Relaxed structures: P42/mnm GeO2(110) on Pna21 BiInO3(010)

3 cells of GeO2(110) on 1 of BiInO3(010), with [1-10] along [100]; the film is strained by −3.5% and −4.0% in the plane and +1.3% along its normal. The learned potential PET-MAD placed the film on the substrate, for up to three pairs of terminations. DFT then relaxed up to 6 Å on each side of the interface, with the rest of the substrate held and the rest of the film rigid, and the same atoms of each slab alone.

The interface (14 Bi, 36 Ge, 14 In and 114 O atoms), relaxed in r2SCAN+rVV10:
178
Lattice="5.9716 0 0 0 8.3225 0 0 0 51.2" pbc="T T F"
O 4.521 7.03 6.666
O 4.237 1.939 6.809
O 5.772 4.326 7.185
Bi 3.062 8.303 7.335
Bi 3.586 3.946 7.369
In 0.149 6.371 7.729
In 0.108 2.243 7.781
O 2.163 6.227 8.324
O 0.465 0.245 8.364
O 1.917 2.888 8.588
O 4.623 3.124 9.256
O 3.402 0.262 9.513
O 5.121 6.324 9.637
In 2.985 2.256 10.326
In 3.037 6.462 10.267
Bi 5.676 0.025 10.407
Bi 0.399 4.254 10.386
O 2.676 4.474 11.024
O 0.992 2.202 11.231
O 1.297 7.114 11.427
O 4.215 7.118 12.046
O 3.966 2.22 12.243
O 5.694 4.45 12.497
Bi 2.635 0.013 13.147
In 5.971 2.306 13.142
Bi 3.336 4.175 13.133
In 0.001 6.467 13.138
O 0.278 0.289 13.783
O 2.005 6.381 14.038
O 1.757 2.957 14.234
O 4.743 2.957 14.855
O 4.991 6.381 15.052
O 3.264 0.289 15.306
Bi 5.621 0.013 15.942
In 2.985 2.306 15.947
Bi 0.35 4.175 15.957
In 2.987 6.467 15.951
O 2.708 4.45 16.593
O 0.981 2.22 16.847
O 1.229 7.118 17.043
O 4.215 7.118 17.665
O 3.966 2.22 17.861
O 5.694 4.45 18.115
Bi 2.635 0.013 18.766
In 5.971 2.306 18.761
Bi 3.336 4.175 18.751
In 0.001 6.467 18.757
O 0.278 0.289 19.402
O 2.005 6.381 19.656
O 1.757 2.957 19.852
O 4.73 2.961 20.482
O 4.908 6.409 20.628
O 3.22 0.291 20.966
In 2.975 2.314 21.555
Bi 0.336 4.234 21.559
In 2.966 6.486 21.571
Bi 5.685 8.28 21.556
O 2.771 4.441 22.235
O 0.99 2.321 22.429
O 1.054 6.732 22.435
O 4.094 7.097 23.395
O 3.908 2.013 23.562
O 5.574 4.412 23.689
In 0.038 2.293 24.342
In 0.046 6.503 24.336
O 0.683 0.274 24.362
Bi 3.283 4.284 24.354
Bi 2.955 0.245 24.568
O 1.798 5.977 25.403
O 1.759 2.899 25.457
O 4.714 0.296 26.242
O 4.794 3.02 26.195
O 4.793 5.881 26.19
Ge 1.774 5.854 27.206
Ge 1.764 3.044 27.279
O 2.955 4.45 27.334
O 0.602 1.625 27.442
O 2.902 1.617 27.437
O 0.63 4.457 27.438
Ge 4.79 4.453 27.429
O 0.609 7.269 27.416
O 2.906 7.277 27.42
Ge 4.738 1.664 27.47
Ge 4.745 7.238 27.46
Ge 1.736 0.283 27.794
O 4.748 0.287 28.739
O 4.743 3.065 28.692
O 4.739 5.839 28.687
O 1.778 3.037 29.364
O 1.785 5.86 29.371
O 1.772 0.286 29.517
O 3.59 1.673 30.64
O 5.924 1.676 30.629
Ge 4.755 3.061 30.628
O 3.588 4.447 30.639
O 5.924 4.446 30.623
Ge 1.771 4.452 30.55
Ge 4.755 5.833 30.624
O 3.59 7.22 30.646
O 5.925 7.218 30.637
Ge 4.758 0.284 30.656
Ge 1.772 1.712 30.694
Ge 1.773 7.178 30.689
O 1.771 0.286 31.882
O 1.771 3.06 31.882
O 1.771 5.834 31.882
O 4.759 0.286 32.561
O 4.759 3.06 32.561
O 4.759 5.834 32.561
Ge 1.772 0.286 33.798
O 0.605 1.669 33.798
O 2.94 1.678 33.794
Ge 4.758 1.673 33.798
Ge 1.772 3.06 33.798
O 0.605 4.444 33.798
Ge 4.758 4.448 33.798
O 2.94 4.452 33.794
Ge 1.772 5.834 33.798
O 0.605 7.218 33.798
O 2.94 7.226 33.794
Ge 4.758 7.222 33.798
O 4.757 0.286 35.034
O 4.757 3.06 35.034
O 4.757 5.834 35.034
O 1.773 0.286 35.713
O 1.773 3.06 35.713
O 1.773 5.834 35.713
O 5.926 1.678 36.946
O 5.926 4.452 36.946
O 5.926 7.226 36.946
Ge 4.758 0.286 36.951
Ge 1.772 1.673 36.951
O 3.591 1.669 36.951
Ge 4.758 3.06 36.951
Ge 1.772 4.448 36.951
O 3.591 4.444 36.951
Ge 4.758 5.834 36.951
Ge 1.772 7.222 36.951
O 3.591 7.218 36.951
O 1.771 0.286 38.186
O 1.771 3.06 38.186
O 1.771 5.834 38.186
O 4.759 0.286 38.866
O 4.759 3.06 38.866
O 4.759 5.834 38.866
Ge 4.757 1.673 40.04
Ge 4.757 4.447 40.04
Ge 4.757 7.221 40.04
O 0.593 1.673 40.116
O 2.95 1.673 40.111
O 0.593 4.447 40.116
O 2.95 4.447 40.111
O 0.593 7.221 40.116
O 2.95 7.221 40.111
Ge 1.772 0.285 40.192
Ge 1.772 3.06 40.192
Ge 1.772 5.834 40.192
O 4.755 0.286 41.303
O 4.755 3.06 41.303
O 4.755 5.834 41.303
O 1.776 0.285 42.071
O 1.776 3.059 42.071
O 1.776 5.833 42.071
Ge 4.759 0.286 43.086
Ge 4.759 3.06 43.086
Ge 4.759 5.834 43.086
O 3.643 1.674 43.425
O 5.878 1.674 43.415
O 3.643 4.448 43.425
O 5.878 4.448 43.415
O 3.643 7.222 43.425
O 5.878 7.222 43.415
Ge 1.774 1.673 43.464
Ge 1.774 4.447 43.464
Ge 1.774 7.221 43.464
O 1.771 0.286 44.567
O 1.771 3.061 44.567
O 1.771 5.835 44.567

The strained slab of P42/mnm GeO2(110) alone (36 Ge and 72 O atoms), relaxed in r2SCAN+rVV10:
108
Lattice="5.9716 0 0 0 8.3225 0 0 0 32" pbc="T T F"
O 4.751 0.283 6.792
O 4.75 3.058 6.792
O 4.751 5.832 6.792
Ge 4.749 1.671 7.888
Ge 4.749 4.445 7.888
Ge 4.749 7.219 7.887
O 0.64 1.67 7.968
O 2.885 1.671 7.961
O 0.64 4.445 7.968
O 2.885 4.445 7.961
O 0.64 7.219 7.968
O 2.885 7.219 7.961
Ge 1.763 0.283 8.282
Ge 1.763 3.058 8.282
Ge 1.763 5.832 8.282
O 4.747 0.283 9.295
O 4.746 3.057 9.295
O 4.746 5.832 9.295
O 1.766 0.284 10.066
O 1.766 3.058 10.066
O 1.766 5.832 10.066
Ge 4.75 0.284 11.167
Ge 4.75 3.058 11.167
Ge 4.75 5.833 11.167
Ge 1.764 1.671 11.331
O 3.572 1.671 11.261
O 5.929 1.671 11.256
Ge 1.764 4.445 11.331
O 3.571 4.445 11.261
O 5.929 4.446 11.257
Ge 1.764 7.219 11.331
O 3.572 7.22 11.261
O 5.929 7.22 11.256
O 1.764 0.284 12.507
O 1.764 3.058 12.507
O 1.764 5.832 12.507
O 4.752 0.284 13.187
O 4.752 3.058 13.187
O 4.752 5.832 13.187
Ge 1.765 0.283 14.424
O 0.598 1.667 14.424
O 2.933 1.675 14.42
Ge 4.751 1.671 14.424
Ge 1.765 3.058 14.424
O 0.598 4.441 14.424
O 2.933 4.449 14.42
Ge 4.751 4.445 14.424
Ge 1.765 5.832 14.424
O 0.598 7.216 14.424
O 2.933 7.223 14.42
Ge 4.751 7.219 14.424
O 4.75 0.284 15.66
O 4.75 3.058 15.66
O 4.75 5.832 15.66
O 1.766 0.284 16.339
O 1.766 3.058 16.339
O 1.766 5.832 16.339
Ge 4.751 0.283 17.577
Ge 1.765 1.671 17.577
O 3.583 1.667 17.576
O 5.919 1.675 17.572
Ge 4.751 3.058 17.577
Ge 1.765 4.445 17.577
O 3.583 4.441 17.576
O 5.919 4.449 17.572
Ge 4.751 5.832 17.577
Ge 1.765 7.219 17.577
O 3.583 7.216 17.576
O 5.919 7.223 17.572
O 1.764 0.284 18.812
O 1.764 3.058 18.812
O 1.764 5.832 18.812
O 4.752 0.284 19.491
O 4.752 3.058 19.491
O 4.752 5.832 19.491
O 0.586 1.671 20.741
O 2.943 1.671 20.736
Ge 4.75 1.671 20.666
O 0.586 4.445 20.741
O 2.943 4.445 20.736
Ge 4.75 4.445 20.666
O 0.586 7.219 20.741
O 2.943 7.219 20.736
Ge 4.75 7.219 20.666
Ge 1.765 0.283 20.817
Ge 1.765 3.057 20.817
Ge 1.765 5.832 20.817
O 4.747 0.284 21.929
O 4.747 3.058 21.929
O 4.747 5.832 21.929
O 1.769 0.283 22.697
O 1.769 3.057 22.697
O 1.769 5.831 22.697
Ge 4.752 0.283 23.711
Ge 4.752 3.058 23.711
Ge 4.752 5.832 23.711
O 5.871 1.671 24.041
O 5.871 4.446 24.041
O 5.871 7.22 24.041
Ge 1.767 1.671 24.09
O 3.636 1.671 24.051
Ge 1.767 4.445 24.09
O 3.636 4.446 24.051
Ge 1.767 7.219 24.09
O 3.636 7.22 24.051
O 1.764 0.284 25.192
O 1.764 3.058 25.192
O 1.764 5.832 25.192
